Relaxed structures: Pm-3m TlCl(110) on Pm-3m BaSnO3(100)

5 cells of TlCl(110) on 6 of BaSnO3(100), with [1-1-2] along [012]; the film is strained by +3.0% and −2.9% in the plane and +0.1% along its normal. The learned potential PET-MAD placed the film on the substrate, for up to three pairs of terminations. DFT then relaxed up to 6 Å on each side of the interface, with the rest of the substrate held and the rest of the film rigid, and the same atoms of each slab alone.

The interface (30 Ba, 35 Cl, 90 O, 30 Sn and 35 Tl atoms), relaxed in r2SCAN+rVV10:
220
Lattice="4.1233 8.2465 0 -8.2465 8.2465 0 0 0 50.4" pbc="T T F"
O -2.065 6.183 6.512
O 2.059 6.183 6.512
O -6.188 10.307 6.512
O -2.065 10.307 6.512
O 2.059 10.307 6.512
O -2.065 14.43 6.512
Ba -4.122 4.122 6.637
Ba 0.001 4.122 6.637
Ba -8.245 8.245 6.637
Ba -4.122 8.245 6.637
Ba 0.001 8.245 6.637
Ba -4.122 12.369 6.637
O 0 2.06 8.573
O -2.061 4.122 8.573
O -4.123 6.183 8.573
Sn -2.063 6.183 8.551
O 0 6.183 8.573
Sn 2.061 6.183 8.551
O -6.184 8.245 8.573
O -2.061 8.245 8.573
O 2.062 8.245 8.573
Sn -6.186 10.306 8.551
O -4.123 10.306 8.573
Sn -2.063 10.306 8.551
O 0 10.307 8.573
Sn 2.06 10.306 8.551
O -6.184 12.368 8.573
O -2.061 12.368 8.573
O -4.123 14.43 8.573
Sn -2.063 14.429 8.551
O -2.063 2.062 10.622
O -6.186 6.185 10.622
O -2.063 6.185 10.622
O 2.061 6.185 10.622
O -6.186 10.309 10.622
O -2.063 10.309 10.622
Ba -0.002 4.12 10.651
Ba -4.126 8.244 10.651
Ba -0.002 8.244 10.651
Ba 4.121 8.244 10.651
Ba -4.126 12.367 10.651
Ba -0.003 12.367 10.651
Sn -2.062 2.062 12.685
O 0 2.062 12.685
O -2.062 4.123 12.685
O 2.062 4.123 12.685
Sn -6.185 6.185 12.685
O -4.123 6.185 12.685
Sn -2.062 6.185 12.685
O 0 6.185 12.685
Sn 2.062 6.185 12.685
O -6.185 8.246 12.685
O -2.062 8.246 12.685
O 2.062 8.247 12.685
Sn -6.185 10.308 12.685
O -4.123 10.308 12.685
Sn -2.062 10.308 12.685
O 0 10.308 12.685
O -2.062 12.37 12.685
O -4.123 14.431 12.685
Ba 0 0 14.747
O -2.062 2.062 14.747
Ba -4.123 4.123 14.747
Ba 0 4.123 14.747
O -6.185 6.185 14.747
O -2.062 6.185 14.747
O 2.062 6.185 14.747
Ba -4.123 8.246 14.747
Ba 0 8.246 14.747
O -6.185 10.308 14.747
O -2.062 10.308 14.747
Ba -4.123 12.37 14.747
Sn -2.062 2.062 16.809
O 0 2.062 16.809
O -2.062 4.123 16.809
O 2.062 4.123 16.809
Sn -6.185 6.185 16.809
O -4.123 6.185 16.809
Sn -2.062 6.185 16.809
O 0 6.185 16.809
Sn 2.062 6.185 16.809
O -6.185 8.246 16.809
O -2.062 8.246 16.809
O 2.062 8.247 16.809
Sn -6.185 10.308 16.809
O -4.123 10.308 16.809
Sn -2.062 10.308 16.809
O 0 10.308 16.809
O -2.062 12.37 16.809
O -4.123 14.431 16.809
Ba 0 0 18.87
O -2.062 2.062 18.87
Ba -4.123 4.123 18.87
Ba 0 4.123 18.87
O -6.185 6.185 18.87
O -2.062 6.185 18.87
O 2.062 6.185 18.87
Ba -4.123 8.246 18.87
Ba 0 8.246 18.87
O -6.185 10.308 18.87
O -2.062 10.308 18.87
Ba -4.123 12.37 18.87
O -0.005 2.07 20.939
O 2.06 4.122 20.939
O -4.122 6.169 20.943
Sn -2.06 6.188 20.933
O -0.005 6.188 20.91
Sn 2.058 6.189 20.905
O -6.184 8.244 20.908
O -2.067 8.245 20.918
O 2.066 8.251 20.904
Sn -6.184 10.305 20.929
O -4.117 10.31 20.941
Sn -2.059 10.302 20.935
O 0 10.309 20.916
Sn 2.058 10.305 20.93
O -4.125 14.423 20.927
Sn -2.064 14.43 20.934
O -2.059 4.122 20.95
O -2.064 12.366 20.952
O 2.01 6.247 22.934
Ba -4.124 4.124 23.01
Ba -0.011 4.115 22.991
O -6.189 6.244 23
O -2.029 6.24 23.007
Ba -4.132 8.23 23.023
Ba -8.23 8.253 22.995
Ba -0.014 8.27 23.008
O -1.998 10.244 23.006
O -6.188 10.253 22.979
O 2.004 10.261 23.005
Ba -4.116 12.341 22.999
O 0.019 2.016 24.897
O 2.029 4.141 24.914
O -2.086 4.154 24.921
Sn 2.063 6.158 24.919
O -4.155 10.221 24.899
O -2.014 12.346 24.864
Sn -2.002 2.108 25.044
Sn -6.187 10.326 25.03
Sn -2.09 14.379 25.049
O -4.166 14.46 24.97
O -4.135 6.208 25.076
Sn -2.061 6.186 25.054
O 0.036 6.239 25.148
O -1.987 8.244 25.137
Sn -2.117 10.317 25.061
O -6.265 8.212 25.205
O 2.063 8.227 25.164
O 0.035 10.261 25.224
Tl 0.114 8.366 27.005
Tl -4.151 16.347 27.129
Tl 0.001 12.251 27.198
Tl -4.311 8.154 27.272
Cl -1.643 2.406 27.56
Cl -2.304 10.372 27.552
Cl -6.153 10.501 27.552
Cl -2.362 14.051 27.575
Cl -2.031 6.182 27.653
Tl 0.581 4.806 27.888
Tl -3.276 12.394 30.238
Cl 2.17 5.917 30.368
Cl -1.077 4.247 30.515
Tl -4.134 5.873 30.488
Cl -6.928 7.611 30.546
Tl -0.846 7.667 30.496
Cl -3.638 9.116 30.534
Tl 2.51 9.184 30.47
Cl -0.309 10.855 30.497
Tl -6.498 10.704 30.649
Cl 0.069 1.757 33.091
Tl -2.817 3.407 33.091
Tl 0.482 5.056 33.091
Cl -2.405 6.705 33.091
Tl -5.291 8.355 33.091
Cl 0.894 8.355 33.091
Tl -1.992 10.004 33.091
Cl -4.879 11.653 33.091
Cl -1.58 13.303 33.091
Tl -4.466 14.952 33.091
Cl -1.168 4.231 35.777
Tl -4.054 5.881 35.777
Cl 2.131 5.881 35.777
Cl -6.94 7.53 35.777
Tl -0.755 7.53 35.777
Cl -3.642 9.179 35.777
Tl 2.543 9.179 35.777
Tl -6.528 10.829 35.777
Cl -0.343 10.829 35.777
Tl -3.229 12.478 35.777
Cl 0.069 1.757 38.464
Tl -2.817 3.407 38.464
Tl 0.482 5.056 38.464
Cl -2.405 6.705 38.464
Tl -5.291 8.355 38.464
Cl 0.894 8.355 38.464
Tl -1.992 10.004 38.464
Cl -4.879 11.653 38.464
Cl -1.58 13.303 38.464
Tl -4.466 14.952 38.464
Tl -4.047 5.889 41.205
Tl -0.749 7.538 41.205
Tl 2.55 9.187 41.205
Tl -6.521 10.837 41.205
Tl -3.223 12.486 41.205
Cl -1.171 4.234 41.262
Cl 2.128 5.883 41.262
Cl -6.943 7.532 41.262
Cl -3.645 9.181 41.262
Cl -0.346 10.831 41.262
Cl 0.063 1.757 43.786
Cl -2.411 6.704 43.786
Cl 0.888 8.354 43.786
Cl -4.885 11.652 43.786
Cl -1.586 13.302 43.786
Tl -2.821 3.408 43.855
Tl 0.478 5.057 43.855
Tl -5.295 8.356 43.855
Tl -1.996 10.005 43.855
Tl -4.47 14.953 43.855

The strained slab of Pm-3m TlCl(110) alone (35 Cl and 35 Tl atoms), relaxed in r2SCAN+rVV10:
70
Lattice="4.1233 8.2465 0 -8.2465 8.2465 0 0 0 30.24" pbc="T T F"
Cl 0.043 1.687 7.147
Tl -2.664 3.048 7.078
Tl 0.264 5.312 7.1
Cl 0.87 8.318 7.145
Tl -2.125 10.226 7.123
Cl -4.872 11.617 7.143
Cl -1.649 13.325 7.144
Tl -4.423 14.73 7.13
Cl -2.447 6.749 7.15
Tl -5.288 8.279 7.17
Tl -4.022 5.778 9.635
Tl -6.586 10.856 9.615
Cl -1.196 4.204 9.65
Cl 2.1 5.851 9.659
Cl -6.958 7.482 9.675
Tl -0.848 7.622 9.733
Cl -3.672 9.183 9.673
Cl -0.366 10.807 9.653
Tl 2.592 9.047 9.751
Tl -3.259 12.466 9.824
Cl 0.048 1.731 12.449
Tl -2.838 3.38 12.449
Tl 0.46 5.029 12.449
Cl -2.426 6.679 12.449
Tl -5.312 8.328 12.449
Cl 0.873 8.328 12.449
Tl -2.014 9.977 12.449
Cl -4.9 11.627 12.449
Cl -1.601 13.276 12.449
Tl -4.488 14.925 12.449
Cl -1.189 4.205 15.136
Tl -4.075 5.854 15.136
Cl 2.11 5.854 15.136
Cl -6.962 7.503 15.136
Tl -0.777 7.503 15.136
Cl -3.663 9.153 15.136
Tl 2.522 9.153 15.136
Tl -6.549 10.802 15.136
Cl -0.364 10.802 15.136
Tl -3.251 12.451 15.136
Cl 0.048 1.731 17.822
Tl -2.838 3.38 17.822
Tl 0.46 5.029 17.822
Cl -2.426 6.679 17.822
Tl -5.312 8.328 17.822
Cl 0.873 8.328 17.822
Tl -2.014 9.977 17.822
Cl -4.9 11.627 17.822
Cl -1.601 13.276 17.822
Tl -4.488 14.925 17.822
Cl -1.192 4.207 20.62
Tl -4.069 5.862 20.563
Cl 2.106 5.856 20.62
Cl -6.965 7.506 20.62
Tl -0.77 7.512 20.563
Cl -3.666 9.155 20.62
Tl 2.529 9.161 20.563
Tl -6.543 10.81 20.563
Cl -0.368 10.804 20.62
Tl -3.244 12.46 20.563
Cl 0.042 1.73 23.144
Cl -2.432 6.678 23.144
Cl 0.867 8.327 23.144
Cl -4.906 11.626 23.144
Cl -1.607 13.275 23.144
Tl -2.842 3.381 23.213
Tl 0.456 5.031 23.213
Tl -5.316 8.329 23.213
Tl -2.017 9.978 23.213
Tl -4.491 14.926 23.213

The interface (30 Ba, 35 Cl, 90 O, 30 Sn and 35 Tl atoms), relaxed in r2SCAN+rVV10:
220
Lattice="4.1233 8.2465 0 -8.2465 8.2465 0 0 0 51.2" pbc="T T F"
O -0.001 2.059 6.796
O -2.059 4.122 6.796
O -4.124 6.182 6.796
Sn -2.063 6.184 6.814
O -0.001 6.182 6.796
Sn 2.06 6.184 6.814
O -6.182 8.245 6.796
O -2.059 8.245 6.796
O 2.064 8.245 6.796
Sn -6.187 10.307 6.814
O -4.124 10.306 6.796
Sn -2.063 10.307 6.814
O -0.001 10.306 6.796
Sn 2.06 10.307 6.814
O -6.182 12.368 6.796
O -2.059 12.368 6.796
O -4.124 14.429 6.796
Sn -2.063 14.43 6.814
O -2.062 2.061 8.841
Ba -0.002 4.12 8.787
O -6.185 6.184 8.841
O -2.062 6.184 8.841
O 2.062 6.184 8.841
Ba -4.125 8.243 8.787
Ba -0.002 8.243 8.787
Ba 4.122 8.243 8.787
O -6.185 10.307 8.841
O -2.062 10.307 8.841
Ba -4.125 12.366 8.787
Ba -0.002 12.366 8.787
Sn -2.061 2.06 10.903
O 0.001 2.061 10.897
O -2.059 4.122 10.898
Sn -6.184 6.183 10.903
O -4.122 6.184 10.897
Sn -2.061 6.183 10.903
O 0.001 6.185 10.897
Sn 2.062 6.183 10.903
O -6.183 8.245 10.898
O -2.059 8.245 10.898
O 2.064 8.245 10.898
Sn -6.184 10.306 10.903
O -4.122 10.308 10.897
Sn -2.061 10.306 10.903
O 0.001 10.308 10.897
O -6.183 12.368 10.898
O -2.059 12.368 10.898
O -4.122 14.431 10.897
Ba 0 0 12.957
O -2.062 2.062 12.957
Ba -4.123 4.123 12.957
Ba 0 4.123 12.957
O -6.185 6.185 12.957
O -2.062 6.185 12.957
O 2.062 6.185 12.957
Ba -4.123 8.246 12.957
Ba 0 8.246 12.957
O -6.185 10.308 12.957
O -2.062 10.308 12.957
Ba -4.123 12.37 12.957
Sn -2.062 2.062 15.019
O 0 2.062 15.019
O -2.062 4.123 15.019
O 2.062 4.123 15.019
Sn -6.185 6.185 15.019
O -4.123 6.185 15.019
Sn -2.062 6.185 15.019
O 0 6.185 15.019
Sn 2.062 6.185 15.019
O -6.185 8.246 15.019
O -2.062 8.246 15.019
O 2.062 8.247 15.019
Sn -6.185 10.308 15.019
O -4.123 10.308 15.019
Sn -2.062 10.308 15.019
O 0 10.308 15.019
O -2.062 12.37 15.019
O -4.123 14.431 15.019
Ba 0 0 17.081
O -2.062 2.062 17.081
Ba -4.123 4.123 17.081
Ba 0 4.123 17.081
O -6.185 6.185 17.081
O -2.062 6.185 17.081
O 2.062 6.185 17.081
Ba -4.123 8.246 17.081
Ba 0 8.246 17.081
O -6.185 10.308 17.081
O -2.062 10.308 17.081
Ba -4.123 12.37 17.081
Sn -2.062 2.062 19.142
O 0 2.062 19.142
O -2.062 4.123 19.142
O 2.062 4.123 19.142
Sn -6.185 6.185 19.142
O -4.123 6.185 19.142
Sn -2.062 6.185 19.142
O 0 6.185 19.142
Sn 2.062 6.185 19.142
O -6.185 8.246 19.142
O -2.062 8.246 19.142
O 2.062 8.247 19.142
Sn -6.185 10.308 19.142
O -4.123 10.308 19.142
Sn -2.062 10.308 19.142
O 0 10.308 19.142
O -2.062 12.37 19.142
O -4.123 14.431 19.142
Ba 0.005 0.011 21.194
O -2.042 2.092 21.211
Ba -4.106 4.121 21.183
Ba -0.008 4.12 21.186
O -6.169 6.233 21.195
O -2.074 6.164 21.209
O 2.049 6.188 21.194
Ba -4.129 8.244 21.188
Ba -0.001 8.248 21.184
O -6.204 10.284 21.209
O -2.057 10.275 21.189
Ba -4.134 12.368 21.178
O -2.063 12.367 23.13
O -0.029 6.202 23.243
Sn 2.054 6.203 23.244
O 2.06 8.263 23.228
O -4.147 10.305 23.238
Sn -2.072 10.312 23.236
O -6.184 12.368 23.224
O -4.118 14.431 23.219
Sn -2.034 2.056 23.305
O 0.009 2.066 23.304
O -2.06 4.121 23.334
Sn -6.169 6.174 23.257
O -4.117 6.188 23.269
Sn -2.082 6.187 23.299
O -6.189 8.247 23.34
O -2.065 8.243 23.259
Sn -6.196 10.308 23.299
O 0.024 10.303 23.257
Ba 0.065 4.224 25.188
O 2.04 6.202 25.243
Ba -0.041 8.287 25.175
O -2.072 10.379 25.232
Ba -0.093 12.291 25.196
Ba -4.107 12.407 25.156
Ba -4.118 8.328 25.27
O -2.092 14.295 25.282
Ba -4.061 16.277 25.294
O -2.066 6.244 25.39
O 2.068 10.253 25.387
O -6.15 10.374 25.387
Tl -1.404 1.773 27.704
Tl -2.791 6.16 27.845
Tl -5.81 10.732 27.915
Cl -6.122 7.862 28.078
Cl -2.782 9.254 28.195
Cl 0.275 11.247 28.233
Cl -0.271 4.522 28.292
Cl -5.151 14.415 28.265
Tl -2.379 13.087 28.381
Tl 0.377 7.623 28.708
Tl -4.402 8.549 30.762
Tl -3.682 15.499 30.822
Cl 0.921 2.073 30.891
Tl 1.601 5.067 30.922
Cl -4.863 5.374 30.864
Cl -1.468 6.941 30.889
Cl 1.748 8.697 30.949
Tl -1.246 10.335 30.91
Cl -3.95 11.898 30.876
Tl -1.979 3.743 30.981
Tl -0.709 1.219 33.591
Cl -0.297 4.517 33.591
Tl -3.183 6.167 33.591
Cl 3.002 6.167 33.591
Cl -6.069 7.816 33.591
Tl 0.115 7.816 33.591
Cl -2.771 9.465 33.591
Tl -5.657 11.115 33.591
Cl 0.528 11.115 33.591
Tl -2.358 12.764 33.591
Cl 0.94 2.043 36.277
Tl -1.946 3.693 36.277
Cl -4.832 5.342 36.277
Tl 1.352 5.342 36.277
Cl -1.534 6.991 36.277
Tl -4.42 8.641 36.277
Cl 1.765 8.641 36.277
Tl -1.122 10.29 36.277
Cl -4.008 11.939 36.277
Tl -3.595 15.238 36.277
Tl -0.709 1.219 38.964
Cl -0.297 4.517 38.964
Tl -3.183 6.167 38.964
Cl 3.002 6.167 38.964
Cl -6.069 7.816 38.964
Tl 0.115 7.816 38.964
Cl -2.771 9.465 38.964
Tl -5.657 11.115 38.964
Cl 0.528 11.115 38.964
Tl -2.358 12.764 38.964
Tl -1.939 3.701 41.705
Tl 1.359 5.35 41.705
Tl -4.413 8.649 41.705
Tl -1.115 10.298 41.705
Tl -3.589 15.246 41.705
Cl 0.937 2.046 41.762
Cl -4.835 5.344 41.762
Cl -1.537 6.994 41.762
Cl 1.762 8.643 41.762
Cl -4.011 11.942 41.762
Cl -0.303 4.517 44.286
Cl 2.996 6.166 44.286
Cl -6.075 7.815 44.286
Cl -2.777 9.464 44.286
Cl 0.522 11.114 44.286
Tl -0.713 1.22 44.354
Tl -3.187 6.168 44.354
Tl 0.112 7.817 44.354
Tl -5.661 11.116 44.354
Tl -2.362 12.765 44.354
